Relaxed structures: amorphous Ti60Zr40

A learned potential made each cell by melting and quenching, and DFT then relaxed it at 0 K.

A cell of the glass, with its volume free (Ti60Zr40), relaxed in r2SCAN:
100
Lattice="12.5397 0 0 0 12.5397 0 0 0 12.5397" pbc="T T T"
Zr 6.133 3.427 0.05
Ti 2.46 7.494 0.241
Zr 0.13 10.22 0.489
Zr 8.215 5.596 0.669
Ti 5.249 6.066 0.739
Zr 0.647 5.344 0.835
Zr 10.757 3.472 0.94
Zr 10.959 7.032 0.854
Ti 12.366 0.724 1.132
Ti 2.788 9.988 1.223
Zr 7.608 8.567 1.259
Ti 8.401 1.91 1.353
Zr 2.644 0.381 1.653
Ti 7.976 11.707 1.753
Ti 3.599 3.125 1.935
Ti 5.346 11.091 1.854
Ti 5.808 1.315 2.105
Zr 10.318 9.779 2.218
Ti 10.411 0.178 2.506
Zr 0.757 8.213 2.685
Zr 3.041 6.019 2.792
Zr 0.9 3.372 2.875
Zr 4.507 8.717 2.969
Ti 6.413 6.837 3.128
Zr 5.654 4.131 3.181
Ti 8.542 4.09 3.321
Ti 0.147 11.091 3.359
Ti 9.199 7.28 3.501
Zr 11.309 5.314 3.559
Ti 7.435 9.593 3.674
Ti 10.719 2.424 3.797
Ti 8.085 1.037 3.945
Zr 3.045 11.223 3.908
Ti 1.155 0.969 4.154
Ti 4.202 1.313 4.31
Zr 9.895 11.154 4.711
Ti 6.089 11.683 4.663
Zr 3.036 3.662 5.125
Zr 11.732 8.426 5.209
Ti 2.288 8.623 5.239
Ti 1.122 6.082 5.324
Zr 7.454 5.778 5.506
Ti 3.999 6.29 5.489
Zr 6.568 2.864 5.58
Ti 12.458 3.473 5.625
Zr 5.665 8.425 5.7
Ti 9.545 3.416 6.044
Ti 1.059 11.04 6.022
Zr 11.518 0.794 6.078
Ti 10.222 6.201 6.059
Zr 8.761 8.714 6.155
Ti 3.963 10.847 6.439
Zr 8.491 0.321 6.821
Ti 5.557 0.614 6.944
Zr 2.268 1.05 6.871
Ti 6.663 10.575 7.163
Zr 11.114 10.538 7.454
Ti 0.776 7.673 7.647
Ti 4.44 2.956 7.724
Ti 11.94 5.309 7.718
Zr 2.408 5.042 7.823
Zr 3.617 8.276 7.84
Zr 5.512 5.655 7.981
Ti 8.684 5.226 8.065
Ti 0.391 2.886 8.247
Ti 7.328 7.719 8.209
Ti 7.336 2.74 8.395
Ti 1.412 10.186 8.614
Ti 0.089 0.225 8.68
Ti 10.258 3.174 8.694
Zr 10.411 7.723 8.735
Zr 3.725 11.997 9.032
Zr 8.679 10.192 9.237
Ti 9.746 0.571 9.341
Ti 6.866 12.422 9.327
Ti 5.475 9.653 9.605
Ti 2.41 2.431 9.811
Ti 5.241 1.799 10.018
Ti 4.421 4.332 10.129
Ti 2.82 6.879 10.171
Ti 7.256 4.956 10.34
Zr 0.642 4.886 10.366
Zr 11.729 10.938 10.394
Ti 5.393 6.896 10.689
Zr 0.249 7.978 10.715
Ti 11.604 2.098 10.85
Zr 10.234 5.35 10.855
Ti 7.952 7.546 10.854
Ti 2.783 9.639 10.938
Ti 8.811 2.611 10.967
Zr 1.603 12.431 11.265
Ti 7.258 10.346 11.656
Ti 4.793 11.553 11.669
Zr 9.934 9.07 11.783
Ti 6.981 0.692 12.004
Ti 3.885 1.759 12.12
Zr 9.756 12.351 12.169
Ti 3.071 4.595 12.26
Ti 1.281 2.545 12.444
Ti 4.949 8.857 12.528

A cell of the glass, with its volume free (Ti60Zr40), relaxed in r2SCAN:
100
Lattice="12.535 0 0 0 12.535 0 0 0 12.535" pbc="T T T"
Zr 10.214 7.617 0.207
Ti 10.941 1.549 0.527
Ti 7.87 9.83 0.481
Zr 0.387 9.255 0.725
Zr 7.434 5.722 0.754
Ti 10.507 10.757 0.83
Ti 3.288 10.45 0.851
Zr 0.85 12.249 1.05
Zr 0.291 3.886 1.19
Zr 2.855 2.107 1.294
Zr 5.294 8.115 1.282
Ti 2.845 6.138 1.456
Ti 5.83 11.352 1.547
Ti 8.225 0.701 1.835
Ti 7.855 3.32 2.13
Ti 5.561 1.488 2.23
Zr 5.131 4.435 2.251
Zr 10.2 5.451 2.355
Ti 0.188 6.799 2.651
Zr 7.964 7.925 2.847
Zr 2.561 8.638 2.926
Zr 10.854 0.011 3.073
Ti 10.368 2.618 3.095
Zr 10.834 9.178 3.086
Zr 8.187 10.889 3.298
Zr 3.441 11.947 3.307
Ti 0.879 1.672 3.473
Zr 2.553 4.125 3.596
Zr 0.787 10.97 3.915
Zr 4.996 6.829 4.103
Zr 5.444 9.684 4.19
Zr 7.833 5.33 4.275
Ti 6.216 2.961 4.51
Ti 3.702 1.762 4.589
Zr 12.017 4.584 4.58
Ti 6.021 12.533 4.562
Ti 8.466 1.215 4.695
Ti 10.376 6.997 4.851
Zr 1.91 6.502 5.083
Ti 0.165 8.497 5.176
Ti 8.39 9.006 5.462
Ti 11.356 1.401 5.597
Ti 9.515 3.601 5.709
Zr 10.727 10.972 5.678
Ti 4.448 4.693 5.844
Ti 2.754 9.523 5.781
Ti 1.495 0.403 5.981
Ti 1.365 3.001 5.985
Ti 4.071 11.827 6.371
Ti 6.657 7.143 6.462
Zr 7.745 11.581 6.807
Ti 6.633 1.631 6.868
Ti 3.938 7.182 7.149
Zr 7.027 4.43 7.247
Ti 9.348 6.026 7.18
Ti 12.072 5.974 7.188
Ti 4.016 2.36 7.292
Ti 10.935 8.493 7.336
Ti 5.663 9.584 7.269
Ti 2.199 5.076 7.422
Ti 9.415 1.561 7.512
Ti 11.555 3.313 7.612
Zr 0.695 10.707 7.627
Ti 1.168 8.022 7.652
Ti 12.322 0.823 8.401
Zr 8.306 8.595 8.403
Ti 2.534 0.308 8.557
Ti 3.346 9.717 8.566
Zr 10.276 11.177 8.635
Ti 1.802 2.984 8.814
Ti 4.576 4.731 8.953
Zr 5.298 12.36 9.02
Ti 9.381 3.866 9.07
Ti 5.582 7.567 9.207
Ti 8.273 0.44 9.565
Ti 6.767 2.731 9.618
Zr 2.477 6.803 9.744
Zr 10.527 6.767 9.744
Ti 7.183 10.49 9.881
Zr 7.575 5.586 10.018
Ti 3.928 2.163 10.107
Zr 12.48 4.602 10.163
Zr 12.424 8.909 10.296
Ti 10.681 1.961 10.352
Ti 9.65 9.683 10.917
Zr 2.009 11.05 10.864
Ti 11.723 11.99 11.026
Zr 1.045 1.673 11.219
Ti 7.365 7.934 11.332
Zr 5.026 9.897 11.325
Zr 2.588 4.437 11.617
Ti 4.985 6.093 11.588
Ti 6.516 0.366 11.658
Ti 8.413 2.28 12.005
Ti 9.043 12.175 11.977
Ti 4.023 0.217 12.12
Zr 10.117 4.446 12.069
Ti 2.861 8.115 12.115
Zr 5.594 3.154 12.219
Ti 0.427 6.498 12.319

A cell of the glass, with its volume free (Ti60Zr40), relaxed in r2SCAN:
100
Lattice="12.5315 0 0 0 12.5315 0 0 0 12.5315" pbc="T T T"
Ti 9.78 8.894 0.177
Ti 7.292 9.521 0.228
Zr 12.055 7.164 0.376
Zr 9.223 3.694 0.466
Ti 7.754 6.797 0.547
Zr 3.704 10.377 0.708
Ti 1.841 0.045 0.831
Zr 11.706 11.262 0.937
Ti 4.632 0.612 1.056
Ti 0.491 2.256 1.23
Zr 1.477 4.902 1.272
Zr 5.226 8.106 1.488
Ti 7.508 1.064 1.566
Zr 6.321 4.092 1.692
Ti 9.11 11.19 1.692
Ti 1.919 8.105 1.942
Ti 10.354 1.221 2.044
Ti 3.379 2.796 1.954
Zr 9.803 6.162 2.215
Ti 11.393 3.975 2.586
Zr 3.815 5.894 2.617
Ti 11.45 8.783 2.597
Zr 6.186 11.054 2.624
Ti 8.575 8.775 2.764
Ti 1.288 10.584 2.912
Ti 3.144 0.28 3.261
Ti 8.57 3.179 3.321
Ti 0.174 6.471 3.443
Ti 0.504 0.797 3.51
Zr 6.965 6.519 3.543
Zr 5.863 1.681 3.84
Zr 3.629 9.046 3.945
Zr 1.34 3.535 4.144
Zr 11.383 11.176 4.126
Zr 8.39 0.1 4.224
Ti 4.496 4.104 4.368
Ti 10.958 2.311 4.645
Ti 9.619 4.931 4.912
Ti 10.507 7.613 4.87
Ti 6.375 9.24 4.911
Ti 0.597 8.682 4.99
Zr 4.679 11.597 5.234
Ti 9.198 9.963 5.336
Zr 2.475 6.157 5.376
Zr 6.902 4.392 5.738
Ti 5.158 6.804 5.732
Zr 1.67 11.359 5.703
Zr 3.155 1.801 5.807
Zr 12.028 5.177 5.95
Ti 8.025 7.459 6.063
Ti 8.569 2.418 6.207
Ti 0.423 1.427 6.289
Ti 10.413 0.068 6.372
Ti 7.106 11.724 6.684
Zr 3.472 9.123 6.842
Ti 5.831 1.674 6.898
Ti 4.286 4.427 7.12
Zr 11.978 10.196 7.297
Ti 11.052 2.783 7.439
Ti 0.842 7.203 7.432
Ti 1.554 3.9 7.605
Ti 6.455 9.207 7.704
Ti 9.217 5.049 7.754
Zr 10.326 7.704 7.867
Ti 9.146 10.483 8.001
Ti 4.428 11.84 8.088
Ti 1.506 0.117 8.403
Zr 6.553 6.254 8.389
Ti 8.505 0.814 8.485
Ti 7.105 3.326 8.6
Ti 3.495 1.988 8.654
Zr 3.513 6.918 8.695
Ti 11.781 5.054 8.837
Ti 11.171 0.221 9.036
Zr 1.888 9.859 9.382
Ti 7.006 11.172 9.43
Ti 5.898 1.114 9.688
Ti 0.224 2.286 9.673
Ti 4.677 4.205 9.764
Zr 9.824 3.072 9.961
Zr 0.273 7.376 10.11
Zr 8.102 8.482 10.056
Ti 1.988 4.955 10.204
Zr 11.209 9.791 10.248
Zr 4.867 9.477 10.262
Zr 9.654 6.093 10.747
Zr 3.444 12.183 10.801
Ti 0.508 12.176 10.928
Ti 7.103 4.531 11.053
Zr 5.589 6.882 11.163
Zr 9.178 11.576 11.329
Ti 7.953 1.61 11.424
Zr 2.447 2.444 11.524
Zr 12.05 4.257 11.744
Ti 11.039 1.338 11.873
Ti 5.398 2.511 11.886
Zr 2.762 7.37 11.886
Ti 6.252 11.853 12.1
Ti 1.021 9.66 12.178
Ti 4.172 4.756 12.404

A cell of the glass, with its volume free (Ti60Zr40), relaxed in r2SCAN:
100
Lattice="12.5494 0 0 0 12.5494 0 0 0 12.5494" pbc="T T T"
Ti 0.058 6.483 0.127
Ti 12.324 3.602 0.152
Ti 5.791 11.281 0.165
Ti 7.567 4.174 0.258
Ti 2.244 4.539 0.519
Zr 5.747 6.834 0.483
Ti 1.382 11.144 0.607
Ti 3.645 9.519 0.777
Zr 7.759 9.193 0.923
Zr 10.79 1.074 0.959
Ti 10.343 4.487 1.31
Zr 4.916 3.969 1.434
Zr 10.782 10.838 1.479
Ti 0.406 8.807 1.639
Zr 2.702 7.047 1.777
Ti 5.769 1.198 1.896
Ti 7.902 11.968 1.947
Ti 3.595 11.991 1.972
Zr 2.28 2.182 2.073
Zr 10.44 7.553 2.191
Zr 7.936 5.661 2.438
Zr 8.436 2.465 2.639
Ti 0.377 5.248 2.608
Ti 11.927 2.761 3.019
Zr 5.551 10.19 3.05
Zr 0.609 12.359 3.189
Ti 2.418 9.785 3.361
Ti 3.002 4.715 3.466
Ti 7.898 8.177 3.667
Zr 5.152 7.06 3.801
Ti 11.434 9.907 3.896
Zr 10.314 0.372 4.015
Ti 6.168 3.945 4.047
Ti 10.454 5.1 4.005
Ti 4.302 2.209 4.112
Ti 0.029 7.503 4.133
Zr 6.702 0.459 4.409
Zr 8.629 10.662 4.537
Zr 3.482 12.098 4.836
Zr 1.621 2.564 4.981
Ti 2.407 7.021 4.983
Ti 7.603 5.873 5.194
Ti 0.285 5.054 5.404
Ti 8.708 3.293 5.531
Ti 6.426 9.303 5.63
Ti 0.96 9.736 5.739
Zr 10.026 8.151 5.816
Ti 3.987 4.147 5.929
Zr 11.351 2.379 6.099
Zr 3.68 9.246 6.122
Ti 10.933 11.05 6.337
Zr 0.921 12.496 6.293
Ti 6.114 2.472 6.447
Ti 9.833 5.35 6.699
Ti 4.964 6.546 6.809
Zr 8.783 0.569 6.857
Zr 5.796 11.996 7.015
Ti 3.642 1.527 7.063
Ti 0.145 7.686 7.107
Ti 7.531 7.474 7.338
Ti 7.13 4.689 7.566
Zr 2.131 5.585 7.648
Ti 8.086 10.217 7.622
Zr 1.231 2.709 8.003
Ti 11.971 5.101 8.087
Ti 3.187 11.293 8.142
Ti 11.809 0.177 8.402
Ti 5.532 9.434 8.36
Zr 9.883 3.097 8.575
Zr 4.417 4.096 8.74
Ti 0.629 10.135 8.704
Zr 2.841 8.273 8.861
Zr 9.847 7.112 9.024
Zr 10.354 10.125 9.035
Zr 7.023 2.223 9.197
Ti 4.428 0.819 9.541
Ti 9.439 0.401 9.72
Ti 0.126 7.409 9.74
Ti 1.681 0.386 9.813
Zr 5.931 6.69 9.779
Zr 6.71 11.624 9.951
Ti 8.149 4.897 10.135
Ti 12.211 2.216 10.288
Ti 0.894 4.862 10.324
Zr 7.822 8.899 10.506
Ti 2.46 2.923 10.733
Ti 10.779 5.187 10.972
Ti 3.273 11.075 11.032
Ti 4.95 8.939 11.102
Zr 11.927 11.64 11.121
Ti 5.402 3.982 11.232
Zr 3.286 6.365 11.169
Ti 9.691 2.738 11.467
Ti 1.474 8.95 11.486
Zr 10.857 8.698 11.746
Ti 9.004 11.556 11.973
Zr 7.276 1.387 12.113
Zr 4.077 1.243 12.24
Ti 8.707 6.652 12.292
Ti 1.08 1.167 12.487
